Relaxed structures from a DFT study of the reaction H2S(g) → SH* + H* (dissociative adsorption; SH goes to the Ga atom and H to the As atom) at a threefold atom at the trench's edge and the dimer atom that it bears (bare Ga and bare As) on clean GaAs(001)-β2(2×4)

They can include metastable forms and reference structures, such as a clean host or a free molecule. Learned potentials proposed many of the starting structures, and made any amorphous part.

A slab (As56Ga44H26S), relaxed in r2SCAN+rVV10 with the first 56 atoms held:
127
Lattice="15.9741 0 0 0 15.9741 0 0 0 22.5" pbc="T T F"
H 0.833 0 6
H 3.16 0 6
H 7.154 0 6
H 8.82 0 6
H 11.147 0 6
H 15.141 0 6
H 3.16 3.994 6
H 4.827 3.994 6
H 7.154 3.994 6
H 11.147 3.994 6
H 12.814 3.994 6
H 15.141 3.994 6
H 0.833 7.987 6
H 3.16 7.987 6
H 7.154 7.987 6
H 8.82 7.987 6
H 11.147 7.987 6
H 15.141 7.987 6
H 3.16 11.981 6
H 4.827 11.981 6
H 7.154 11.981 6
H 11.147 11.981 6
H 12.814 11.981 6
H 15.141 11.981 6
As 1.997 0 6.994
As 5.99 0 6.994
As 9.984 0 6.994
As 13.977 0 6.994
As 1.997 3.994 6.994
As 5.99 3.994 6.994
As 9.984 3.994 6.994
As 13.977 3.994 6.994
As 1.997 7.987 6.994
As 5.99 7.987 6.994
As 9.984 7.987 6.994
As 13.977 7.987 6.994
As 1.997 11.981 6.994
As 5.99 11.981 6.994
As 9.984 11.981 6.994
As 13.977 11.981 6.994
Ga 1.997 1.997 8.406
Ga 5.99 1.997 8.406
Ga 9.984 1.997 8.406
Ga 13.977 1.997 8.406
Ga 1.997 5.99 8.406
Ga 5.99 5.99 8.406
Ga 9.984 5.99 8.406
Ga 13.977 5.99 8.406
Ga 1.997 9.984 8.406
Ga 5.99 9.984 8.406
Ga 9.984 9.984 8.406
Ga 13.977 9.984 8.406
Ga 1.997 13.977 8.406
Ga 5.99 13.977 8.406
Ga 9.984 13.977 8.406
Ga 13.977 13.977 8.406
As 4.014 2.008 9.81
As 11.973 1.957 9.757
As 0.046 2.078 9.763
As 8.004 2.079 9.803
As 8.003 5.906 9.802
As 4.015 5.98 9.813
As 4.015 9.99 9.811
As 11.974 9.962 9.754
As 0.046 10.061 9.764
As 8.004 10.059 9.802
As 8.005 13.895 9.805
As 4.015 13.964 9.812
As 12.044 5.991 9.901
As 15.957 5.951 9.897
As 15.953 13.94 9.905
As 12.051 13.979 9.909
Ga 8.053 0 11.068
Ga 8.055 7.98 11.072
Ga 4.079 -0.001 11.156
Ga 12.329 0.076 11.238
Ga 15.786 0.11 11.172
Ga 4.087 7.985 11.166
Ga 12.296 8.071 11.217
Ga 15.81 8.084 11.164
Ga 12.163 3.882 11.264
Ga 4.11 3.993 11.292
Ga 8.045 3.994 11.348
Ga 12.196 11.877 11.279
Ga 4.107 11.976 11.29
Ga 8.051 11.975 11.343
Ga 15.938 3.927 11.353
Ga 15.924 11.903 11.36
As 10.133 7.992 12.401
As 10.145 15.97 12.419
As 1.952 0.011 12.454
As 1.961 7.996 12.467
As 6.098 7.978 12.474
As 6.089 15.971 12.466
As 10.069 3.976 12.748
As 14.072 0.753 12.829
As 14.026 3.294 12.788
As 2.1 3.992 12.771
As 6.069 3.996 12.849
As 14.069 8.711 12.789
As 14.032 11.249 12.825
As 2.097 11.973 12.768
As 6.07 11.972 12.846
As 10.082 11.969 12.772
Ga 2.689 1.849 13.824
Ga 9.477 1.845 13.805
Ga 2.7 6.138 13.814
Ga 2.7 9.839 13.832
Ga 9.467 9.831 13.81
Ga 2.677 14.127 13.804
Ga 9.471 14.116 13.8
Ga 9.765 6.141 13.929
Ga 6.087 1.795 14.099
Ga 6.137 6.191 14.121
Ga 6.105 9.77 14.111
Ga 6.084 14.174 14.099
H 12.676 5.139 14.424
H 12.707 7.108 14.409
S 12.072 6.134 15.128
As 4.145 1.247 15.61
As 8.036 1.25 15.609
As 4.159 6.724 15.6
As 8.086 6.695 15.598
As 4.157 9.234 15.616
As 8.056 9.207 15.625
As 4.133 14.713 15.598
As 8.033 14.714 15.607

A slab (As56Ga44H26S), relaxed in r2SCAN+rVV10 with the first 56 atoms held:
127
Lattice="15.9741 0 0 0 15.9741 0 0 0 22.5" pbc="T T F"
H 0.833 0 6
H 3.16 0 6
H 7.154 0 6
H 8.82 0 6
H 11.147 0 6
H 15.141 0 6
H 3.16 3.994 6
H 4.827 3.994 6
H 7.154 3.994 6
H 11.147 3.994 6
H 12.814 3.994 6
H 15.141 3.994 6
H 0.833 7.987 6
H 3.16 7.987 6
H 7.154 7.987 6
H 8.82 7.987 6
H 11.147 7.987 6
H 15.141 7.987 6
H 3.16 11.981 6
H 4.827 11.981 6
H 7.154 11.981 6
H 11.147 11.981 6
H 12.814 11.981 6
H 15.141 11.981 6
As 1.997 0 6.994
As 5.99 0 6.994
As 9.984 0 6.994
As 13.977 0 6.994
As 1.997 3.994 6.994
As 5.99 3.994 6.994
As 9.984 3.994 6.994
As 13.977 3.994 6.994
As 1.997 7.987 6.994
As 5.99 7.987 6.994
As 9.984 7.987 6.994
As 13.977 7.987 6.994
As 1.997 11.981 6.994
As 5.99 11.981 6.994
As 9.984 11.981 6.994
As 13.977 11.981 6.994
Ga 1.997 1.997 8.406
Ga 5.99 1.997 8.406
Ga 9.984 1.997 8.406
Ga 13.977 1.997 8.406
Ga 1.997 5.99 8.406
Ga 5.99 5.99 8.406
Ga 9.984 5.99 8.406
Ga 13.977 5.99 8.406
Ga 1.997 9.984 8.406
Ga 5.99 9.984 8.406
Ga 9.984 9.984 8.406
Ga 13.977 9.984 8.406
Ga 1.997 13.977 8.406
Ga 5.99 13.977 8.406
Ga 9.984 13.977 8.406
Ga 13.977 13.977 8.406
As 4.015 2.009 9.809
As 11.973 1.961 9.76
As 0.047 2.074 9.761
As 8.005 2.084 9.806
As 8.003 5.907 9.802
As 4.015 5.981 9.813
As 4.015 9.992 9.811
As 11.973 9.96 9.755
As 0.045 10.057 9.764
As 8.002 10.064 9.8
As 8.005 13.9 9.805
As 4.015 13.966 9.812
As 15.956 5.944 9.897
As 12.045 5.985 9.903
As 15.954 13.935 9.903
As 12.049 13.978 9.908
Ga 8.056 0.006 11.07
Ga 8.047 7.984 11.064
Ga 4.08 0.001 11.156
Ga 12.332 0.075 11.234
Ga 15.787 0.104 11.166
Ga 4.082 7.987 11.164
Ga 12.294 8.066 11.215
Ga 15.805 8.078 11.16
Ga 12.183 3.88 11.279
Ga 4.111 3.994 11.291
Ga 12.195 11.877 11.278
Ga 4.104 11.978 11.289
Ga 8.049 11.98 11.342
Ga 15.927 3.917 11.354
Ga 8.058 3.999 11.355
Ga 15.922 11.9 11.359
As 10.148 0.006 12.421
As 10.122 7.999 12.394
As 1.953 0.013 12.452
As 6.09 0.001 12.466
As 1.956 7.997 12.464
As 6.093 7.981 12.472
As 14.078 0.738 12.822
As 14.035 3.28 12.81
As 2.098 3.99 12.766
As 6.072 3.997 12.847
As 10.084 3.991 12.762
As 14.067 8.704 12.789
As 14.03 11.245 12.825
As 2.095 11.975 12.767
As 6.068 11.977 12.845
As 10.08 11.976 12.771
Ga 2.689 1.851 13.823
Ga 9.482 1.857 13.812
Ga 2.688 6.136 13.811
Ga 2.694 9.84 13.828
Ga 9.457 9.837 13.801
Ga 2.677 14.129 13.803
Ga 9.471 14.126 13.799
Ga 9.721 6.158 13.923
Ga 6.087 1.797 14.101
Ga 6.112 6.191 14.116
Ga 6.096 9.775 14.107
Ga 6.083 14.178 14.1
H 12.703 7.02 14.39
S 11.949 6.276 15.252
As 4.143 1.248 15.61
As 8.035 1.254 15.611
As 4.143 6.726 15.599
As 8.055 6.702 15.599
As 4.15 9.235 15.614
As 8.05 9.214 15.622
As 4.133 14.715 15.598
As 8.033 14.718 15.608
H 11.571 7.369 15.941

A slab (As56Ga44H26S), relaxed in r2SCAN+rVV10 with the first 56 atoms held:
127
Lattice="15.9741 0 0 0 15.9741 0 0 0 22.5" pbc="T T F"
H 0.833 0 6
H 3.16 0 6
H 7.154 0 6
H 8.82 0 6
H 11.147 0 6
H 15.141 0 6
H 3.16 3.994 6
H 4.827 3.994 6
H 7.154 3.994 6
H 11.147 3.994 6
H 12.814 3.994 6
H 15.141 3.994 6
H 0.833 7.987 6
H 3.16 7.987 6
H 7.154 7.987 6
H 8.82 7.987 6
H 11.147 7.987 6
H 15.141 7.987 6
H 3.16 11.981 6
H 4.827 11.981 6
H 7.154 11.981 6
H 11.147 11.981 6
H 12.814 11.981 6
H 15.141 11.981 6
As 1.997 0 6.994
As 5.99 0 6.994
As 9.984 0 6.994
As 13.977 0 6.994
As 1.997 3.994 6.994
As 5.99 3.994 6.994
As 9.984 3.994 6.994
As 13.977 3.994 6.994
As 1.997 7.987 6.994
As 5.99 7.987 6.994
As 9.984 7.987 6.994
As 13.977 7.987 6.994
As 1.997 11.981 6.994
As 5.99 11.981 6.994
As 9.984 11.981 6.994
As 13.977 11.981 6.994
Ga 1.997 1.997 8.406
Ga 5.99 1.997 8.406
Ga 9.984 1.997 8.406
Ga 13.977 1.997 8.406
Ga 1.997 5.99 8.406
Ga 5.99 5.99 8.406
Ga 9.984 5.99 8.406
Ga 13.977 5.99 8.406
Ga 1.997 9.984 8.406
Ga 5.99 9.984 8.406
Ga 9.984 9.984 8.406
Ga 13.977 9.984 8.406
Ga 1.997 13.977 8.406
Ga 5.99 13.977 8.406
Ga 9.984 13.977 8.406
Ga 13.977 13.977 8.406
As 4.014 2.007 9.81
As 11.972 1.958 9.758
As 0.046 2.082 9.763
As 8.002 2.074 9.801
As 8.003 5.905 9.802
As 4.015 5.98 9.813
As 4.015 9.99 9.811
As 11.973 9.957 9.758
As 0.047 10.066 9.761
As 8.005 10.055 9.804
As 8.004 13.89 9.805
As 4.015 13.964 9.812
As 12.045 5.997 9.903
As 15.957 5.959 9.896
As 15.953 13.944 9.904
As 12.05 13.979 9.909
Ga 8.062 7.976 11.078
Ga 8.051 15.969 11.066
Ga 4.076 -0.001 11.157
Ga 12.33 0.077 11.238
Ga 15.786 0.114 11.171
Ga 4.087 7.986 11.166
Ga 12.314 8.073 11.233
Ga 15.795 8.096 11.165
Ga 12.164 3.887 11.259
Ga 15.935 3.934 11.349
Ga 4.105 3.993 11.29
Ga 8.039 3.988 11.341
Ga 12.201 11.877 11.277
Ga 4.106 11.975 11.289
Ga 8.053 11.97 11.346
Ga 15.921 11.909 11.355
As 10.141 7.983 12.411
As 10.144 15.963 12.417
As 1.95 0.012 12.456
As 1.956 7.999 12.459
As 6.099 7.979 12.474
As 6.087 15.97 12.466
As 10.062 3.97 12.741
As 14.071 0.76 12.829
As 14.024 3.304 12.787
As 2.095 3.993 12.769
As 6.065 3.994 12.846
As 14.076 8.715 12.813
As 14.036 11.254 12.82
As 2.095 11.974 12.765
As 6.07 11.971 12.846
As 10.085 11.961 12.774
Ga 9.471 1.838 13.797
Ga 2.687 1.851 13.823
Ga 2.689 6.142 13.808
Ga 2.695 9.837 13.827
Ga 9.471 9.82 13.816
Ga 2.676 14.124 13.803
Ga 9.47 14.108 13.799
Ga 9.714 6.126 13.916
Ga 6.085 1.794 14.098
Ga 6.118 6.189 14.117
Ga 6.1 9.77 14.112
Ga 6.083 14.171 14.099
H 12.698 5.306 14.393
S 11.984 6.124 15.212
As 4.142 1.247 15.609
As 8.035 1.248 15.606
As 4.145 6.725 15.599
As 8.064 6.696 15.602
As 4.15 9.234 15.614
As 8.05 9.208 15.628
As 4.131 14.713 15.597
As 8.033 14.711 15.606
H 11.633 5.095 16.006
